Relaxed structures from a DFT study of HNEt2 adsorbed on bare Si(100), with buckled dimers (p(2×2))

They can include metastable forms and reference structures, such as a clean host or a free molecule. Learned potentials proposed many of the starting structures, and made any amorphous part.

A slab (C4H27NSi56), relaxed in r2SCAN+rVV10 with the first 32 atoms held:
88
Lattice="10.8715 0 0 0 10.8715 0 0 0 30" pbc="T T F"
H 0.814 0.797 5.007
H 6.227 0.815 5
H 1.92 1.904 5.007
H 7.338 1.927 5
H 3.515 3.532 5.007
H 8.969 3.509 5
H 4.622 4.638 5.007
H 10.08 4.62 5
H 6.25 6.233 5.007
H 0.791 6.251 5
H 7.356 7.339 5.007
H 1.903 7.362 5
H 3.533 8.945 5
H 8.951 8.968 5.007
H 4.644 10.056 5
H 10.057 10.074 5.007
Si 0 0 5.929
Si 5.436 0 5.929
Si 2.718 2.718 5.929
Si 8.154 2.718 5.929
Si 0 5.436 5.929
Si 5.436 5.436 5.929
Si 2.718 8.154 5.929
Si 8.154 8.154 5.929
Si 4.077 1.359 7.287
Si 9.513 1.359 7.287
Si 1.359 4.077 7.287
Si 6.795 4.077 7.287
Si 4.077 6.795 7.287
Si 9.513 6.795 7.287
Si 1.359 9.513 7.287
Si 6.795 9.513 7.287
Si 8.142 0.01 8.643
Si 5.48 2.669 8.639
Si 10.831 2.764 8.643
Si 2.707 5.445 8.647
Si 8.172 5.426 8.642
Si 0.043 8.107 8.645
Si 5.389 8.2 8.64
Si 2.725 10.864 8.646
Si 1.345 1.39 9.912
Si 4.096 4.046 9.9
Si 6.776 6.814 9.892
Si 9.528 9.49 9.905
Si 6.813 1.335 10.097
Si 9.504 4.104 10.099
Si 1.376 6.773 10.103
Si 4.05 9.53 10.096
Si 10.866 0.004 11.22
Si 2.709 2.732 11.247
Si 5.443 5.434 11.199
Si 8.138 8.159 11.232
Si 5.418 0.003 11.501
Si 8.153 2.728 11.486
Si 0.012 5.432 11.527
Si 2.719 8.145 11.507
Si 9.651 1.371 12.74
Si 6.643 4.071 12.736
Si 4.219 6.728 12.709
Si 1.211 9.527 12.748
Si 4.089 1.523 12.767
Si 1.404 3.945 12.786
Si 9.502 6.946 12.758
Si 6.753 9.358 12.766
Si 2.029 0.718 13.48
Si 7.441 6.124 13.473
Si 8.802 10.203 13.471
Si 3.351 4.823 13.804
Si 0.437 2.27 14.192
Si 5.038 3.146 14.226
Si 5.843 7.675 14.189
Si 10.378 8.65 14.173
H 2.225 7.248 14.797
H 1.009 6.107 15.36
N 2.987 5.469 15.59
C 1.968 6.565 15.611
H 3.88 5.902 15.852
H 2.763 3.422 16.07
C 2.699 4.377 16.592
H 1.191 8.116 16.841
H 1.665 4.502 16.915
C 1.921 7.31 16.927
H 2.892 7.752 17.159
H 4.692 4.246 17.387
C 3.674 4.41 17.748
H 1.617 6.668 17.755
H 3.636 5.36 18.284
H 3.438 3.611 18.451

A slab (C4H27NSi56), relaxed in r2SCAN+rVV10 with the first 32 atoms held:
88
Lattice="10.8715 0 0 0 10.8715 0 0 0 30" pbc="T T F"
H 0.814 0.797 5.007
H 6.227 0.815 5
H 1.92 1.904 5.007
H 7.338 1.927 5
H 3.515 3.532 5.007
H 8.969 3.509 5
H 4.622 4.638 5.007
H 10.08 4.62 5
H 6.25 6.233 5.007
H 0.791 6.251 5
H 7.356 7.339 5.007
H 1.903 7.362 5
H 3.533 8.945 5
H 8.951 8.968 5.007
H 4.644 10.056 5
H 10.057 10.074 5.007
Si 0 0 5.929
Si 5.436 0 5.929
Si 2.718 2.718 5.929
Si 8.154 2.718 5.929
Si 0 5.436 5.929
Si 5.436 5.436 5.929
Si 2.718 8.154 5.929
Si 8.154 8.154 5.929
Si 4.077 1.359 7.287
Si 9.513 1.359 7.287
Si 1.359 4.077 7.287
Si 6.795 4.077 7.287
Si 4.077 6.795 7.287
Si 9.513 6.795 7.287
Si 1.359 9.513 7.287
Si 6.795 9.513 7.287
Si 8.142 0.01 8.643
Si 5.48 2.669 8.638
Si 10.832 2.764 8.643
Si 2.707 5.445 8.647
Si 8.175 5.425 8.643
Si 0.042 8.107 8.645
Si 5.39 8.199 8.639
Si 2.725 10.866 8.648
Si 1.346 1.395 9.916
Si 4.096 4.045 9.899
Si 6.778 6.814 9.89
Si 9.528 9.49 9.904
Si 6.813 1.336 10.094
Si 9.51 4.105 10.101
Si 1.374 6.772 10.104
Si 4.049 9.529 10.095
Si 10.868 0.004 11.217
Si 5.445 5.431 11.194
Si 8.137 8.159 11.232
Si 2.709 2.739 11.255
Si 5.418 0.004 11.497
Si 8.155 2.729 11.481
Si 0.018 5.431 11.537
Si 2.719 8.143 11.507
Si 9.65 1.372 12.733
Si 6.647 4.07 12.732
Si 4.216 6.718 12.7
Si 1.213 9.527 12.747
Si 4.088 1.52 12.764
Si 1.418 3.951 12.809
Si 9.5 6.946 12.76
Si 6.75 9.36 12.762
Si 2.027 0.718 13.482
Si 7.44 6.122 13.477
Si 8.797 10.208 13.468
Si 3.373 4.822 13.848
Si 0.432 2.267 14.187
Si 5.057 3.128 14.221
Si 5.837 7.677 14.179
Si 10.374 8.658 14.165
H 1.516 6.78 14.827
N 3.065 5.625 15.606
H 3.701 6.433 15.556
H 0.986 5.339 15.681
C 1.68 6.18 15.726
H 2.627 2.965 16.206
H 4.543 4.54 16.594
C 3.515 4.841 16.803
H 0.507 7.522 16.885
C 1.474 7.025 16.965
H 2.237 7.804 17.041
C 2.658 3.63 17.073
H 1.632 3.889 17.334
H 3.526 5.524 17.655
H 3.087 3.07 17.904
H 1.482 6.433 17.88

A slab (C4H27NSi56), relaxed in r2SCAN+rVV10 with the first 32 atoms held:
88
Lattice="10.8715 0 0 0 10.8715 0 0 0 30" pbc="T T F"
H 0.814 0.797 5.007
H 6.227 0.815 5
H 1.92 1.904 5.007
H 7.338 1.927 5
H 3.515 3.532 5.007
H 8.969 3.509 5
H 4.622 4.638 5.007
H 10.08 4.62 5
H 6.25 6.233 5.007
H 0.791 6.251 5
H 7.356 7.339 5.007
H 1.903 7.362 5
H 3.533 8.945 5
H 8.951 8.968 5.007
H 4.644 10.056 5
H 10.057 10.074 5.007
Si 0 0 5.929
Si 5.436 0 5.929
Si 2.718 2.718 5.929
Si 8.154 2.718 5.929
Si 0 5.436 5.929
Si 5.436 5.436 5.929
Si 2.718 8.154 5.929
Si 8.154 8.154 5.929
Si 4.077 1.359 7.287
Si 9.513 1.359 7.287
Si 1.359 4.077 7.287
Si 6.795 4.077 7.287
Si 4.077 6.795 7.287
Si 9.513 6.795 7.287
Si 1.359 9.513 7.287
Si 6.795 9.513 7.287
Si 8.145 0.012 8.643
Si 5.485 2.674 8.638
Si 10.827 2.764 8.64
Si 2.709 5.447 8.647
Si 8.16 5.429 8.648
Si 0.048 8.112 8.645
Si 5.391 8.194 8.643
Si 2.729 10.851 8.643
Si 1.34 1.377 9.89
Si 4.11 4.058 9.899
Si 6.76 6.808 9.915
Si 9.536 9.498 9.904
Si 6.819 1.341 10.094
Si 9.497 4.104 10.095
Si 1.383 6.78 10.104
Si 4.05 9.515 10.101
Si 10.867 0.017 11.232
Si 2.723 2.709 11.194
Si 8.151 8.158 11.217
Si 5.416 5.445 11.254
Si 8.151 2.736 11.497
Si 0.012 5.435 11.507
Si 2.724 8.136 11.537
Si 5.426 10.87 11.481
Si 4.084 1.506 12.731
Si 1.437 3.938 12.702
Si 9.499 6.94 12.746
Si 6.783 9.375 12.733
Si 9.667 1.403 12.763
Si 6.634 4.066 12.763
Si 4.205 6.736 12.807
Si 1.209 9.525 12.76
Si 2.032 0.714 13.477
Si 7.437 6.126 13.481
Si 8.819 10.227 13.469
Si 3.334 4.782 13.848
Si 0.478 2.317 14.18
Si 5.027 3.096 14.22
Si 5.887 7.722 14.187
Si 10.369 8.65 14.165
H 1.397 6.661 14.837
H 1.722 4.47 15.559
N 2.537 5.096 15.607
C 1.999 6.487 15.733
H 2.848 7.171 15.686
H 5.204 5.499 16.2
H 3.606 3.603 16.59
C 3.319 4.634 16.802
H 0.669 7.67 16.897
C 1.161 6.7 16.975
C 4.542 5.476 17.068
H 0.377 5.943 17.057
H 4.297 6.504 17.333
H 2.639 4.631 17.656
H 5.1 5.037 17.896
H 1.757 6.69 17.888

The free adsorbate (C4H11N), relaxed in r2SCAN+rVV10:
16
C4H11N
C 0.971 -1.238 1.07
C 0.088 -1.333 -0.172
N 0.265 -0.263 -1.149
C -0.66 0.856 -1.06
C -0.677 1.648 0.247
H 2.026 -1.232 0.783
H 0.776 -0.331 1.642
H 0.816 -2.098 1.725
H 0.285 -2.293 -0.662
H -0.967 -1.35 0.117
H 1.222 0.068 -1.137
H -1.665 0.468 -1.257
H -0.429 1.532 -1.888
H -1.368 2.492 0.175
H -0.998 1.03 1.087
H 0.315 2.045 0.478
